Relaxed surfaces of Ta2Mo2C3 (R-3m)

Miller indices refer to the conventional cell with roughly a = 3.1 Å, c = 29.6 Å. A slab's termination, or an adsorbate's site, needn't be the most stable one. Unless it was free, the lattice is the bulk crystal's, which may come from another functional.

A (01-18) slab (15 C, 10 Mo and 10 Ta atoms), relaxed in r2SCAN:
35
Lattice="3.106 0 0 0 12.164 0 0 0 23.7932" pbc="T T F"
C 0 5.81 7.323
C 0 8.988 7.465
C 0 12.159 7.523
Ta 1.553 7.389 7.583
Ta 1.553 10.548 7.648
Mo 1.553 4.454 7.673
Mo 1.553 1.333 7.811
Ta 0 5.76 9.645
C 1.553 4.178 9.67
C 1.553 7.404 9.679
C 1.553 10.577 9.729
Mo 0 12.044 9.732
Mo 0 2.689 9.755
Ta 0 9.01 9.768
C 0 2.634 11.848
Ta 1.553 4.237 11.849
Mo 1.553 1.215 11.925
C 0 5.819 11.897
Ta 1.553 7.402 11.944
C 0 9.005 11.945
Mo 1.553 10.424 11.868
Ta 0 2.628 14.025
Mo 0 8.95 14.038
C 1.553 1.062 14.064
C 1.553 4.234 14.114
Ta 0 5.878 14.149
C 1.553 7.461 14.123
Mo 0 11.759 14.061
Mo 1.553 10.306 15.982
Ta 1.553 1.09 16.145
Mo 1.553 7.185 16.12
Ta 1.553 4.249 16.211
C 0 2.651 16.328
C 0 11.643 16.27
C 0 5.828 16.47

A (01-15) slab (15 C, 10 Mo and 10 Ta atoms), relaxed in r2SCAN:
35
Lattice="3.106 0 0 1.553 10.7986 0 0 0 26.488" pbc="T T F"
C 1.553 1.982 7.756
Mo 3.106 3.339 7.881
Ta 3.106 0.425 8.184
C 3.106 9.682 8.286
C 3.106 6.581 8.728
Ta 1.553 8.138 8.719
Mo 1.553 5.24 9.286
Mo 1.553 2.292 9.934
C 3.106 0.853 10.221
Ta 3.106 10.134 10.561
C 1.553 8.551 10.781
Ta 3.106 6.956 11.059
C 1.553 5.413 11.352
Mo 3.106 4.024 11.698
Mo 3.106 1.142 12.337
C 3.106 10.576 12.71
Ta 1.553 9.007 12.966
C 3.106 7.448 13.244
Ta 1.553 5.89 13.522
C 3.106 4.321 13.778
Mo 1.553 2.956 14.151
Mo 1.553 0.074 14.79
C 1.553 9.484 15.135
Ta 3.106 7.941 15.429
C 1.553 6.346 15.707
Ta 3.106 4.763 15.927
C 1.553 3.245 16.267
Mo 3.106 1.806 16.553
Mo 1.553 9.657 17.202
Ta 1.553 6.759 17.769
C 3.106 8.316 17.76
C 3.106 5.215 18.202
Ta 1.553 3.673 18.304
Mo 1.553 0.76 18.607
C 3.106 2.116 18.732

A (0 1 -1 11) slab (18 C, 12 Mo and 12 Ta atoms), relaxed in r2SCAN:
42
Lattice="3.106 0 0 1.553 13.9207 0 0 0 25.8759" pbc="T T F"
C 3.106 5.739 7.477
Mo 1.553 4.348 7.602
Ta 1.553 7.235 7.987
C 3.106 8.827 8.097
Ta 1.553 10.333 8.531
C 3.106 11.935 8.66
Mo 1.553 13.238 9.154
Mo 3.106 2.153 9.411
C 1.553 3.627 9.457
Ta 3.106 5.254 9.752
C 1.553 6.88 10.049
Ta 3.106 8.464 10.383
C 1.553 10.028 10.592
Mo 3.106 11.472 10.831
Mo 1.553 0.346 11.291
C 3.106 1.816 11.442
Ta 1.553 3.383 11.637
C 3.106 4.952 11.977
Ta 1.553 6.525 12.246
C 3.106 8.098 12.523
Mo 1.553 9.511 12.666
Mo 1.553 12.448 13.21
C 3.106 13.862 13.353
Ta 3.106 1.514 13.63
C 1.553 3.087 13.899
Ta 3.106 4.656 14.239
C 1.553 6.223 14.434
Mo 3.106 7.693 14.585
Mo 3.106 10.487 15.045
C 1.553 11.932 15.284
Ta 3.106 13.495 15.493
C 3.106 1.159 15.827
Ta 1.553 2.785 16.124
C 3.106 4.412 16.419
Mo 1.553 5.886 16.465
Mo 1.553 8.721 16.722
C 3.106 10.025 17.216
Ta 1.553 11.627 17.345
C 3.106 13.133 17.779
Ta 3.106 0.804 17.889
Mo 3.106 3.691 18.274
C 1.553 2.3 18.399
